Relaxed point defects in Hf5Ni10Co2 (Imm2)

Each is one defect in a periodic cell, named by the atoms that it adds and removes. Nearby atoms may have rearranged, and its site needn't be the most stable one. Unless it was free, the lattice is the bulk crystal's, which may come from another functional.

One interstitial He atom (Co6HeHf15Ni30, net moment 8.1 μB), relaxed in r2SCAN with the lattice free:
52
Lattice="4.7896 0 13.6743 2.3958 7.2023 17.0925 -14.3689 -14.4046 -41.0229" pbc="T T T"
Ni -11.963 -13.197 -33.273
Hf -11.961 -11.992 -30.734
Ni -10.799 -11.911 -28.252
Hf -9.574 -9.614 -27.316
Ni -11.979 -8.427 -26.489
Hf -9.59 -12.363 -25.896
Ni -10.757 -9.693 -24.832
Co -9.58 -10.796 -23.106
Ni -9.586 -8.405 -23.02
Ni -8.356 -11.896 -21.421
Ni -10.737 -7.202 -21.256
Ni -8.418 -7.202 -21.254
Co -7.186 -10.802 -19.695
Ni -7.178 -8.426 -19.654
Hf -9.459 -7.202 -18.508
Ni -8.4 -9.698 -17.997
Hf -7.176 -9.253 -15.631
Hf -7.176 -5.152 -15.631
Ni -8.421 -7.202 -14.423
Ni -5.952 -7.202 -14.417
Hf -4.784 -4.79 -13.642
Ni -7.189 -5.978 -12.815
Hf -4.905 -7.202 -11.681
Ni -5.967 -4.711 -11.158
Co -4.791 -3.609 -9.432
Ni -4.796 -5.999 -9.346
Ni -6.013 -2.507 -7.744
Ni -3.566 -2.509 -7.747
Hf -4.804 -4.804 -6.813
Ni -2.389 -5.979 -5.979
Co -2.396 -3.602 -6.021
Hf -4.785 -2.108 -5.331
Ni -3.61 -4.706 -4.323
Hf -2.382 -2.412 -3.385
Hf -2.398 0 -1.416
Ni -3.568 -2.493 -0.906
Ni -1.22 -2.493 -0.903
Co -2.393 -3.596 0.822
Ni -2.398 -1.194 0.904
Ni -2.398 1.194 0.904
Hf -0.011 -2.042 1.453
Ni -1.24 0 2.679
Ni -0.003 -1.238 4.255
Ni -0.003 1.238 4.255
Ni -1.224 2.507 5.93
He 0.007 0 6.755
Ni 2.406 -1.207 7.75
Hf 0.005 2.108 8.343
Ni 1.24 0 9.513
Ni 1.222 2.493 12.769
Co 2.396 3.596 14.496
Hf 4.775 4.804 20.535
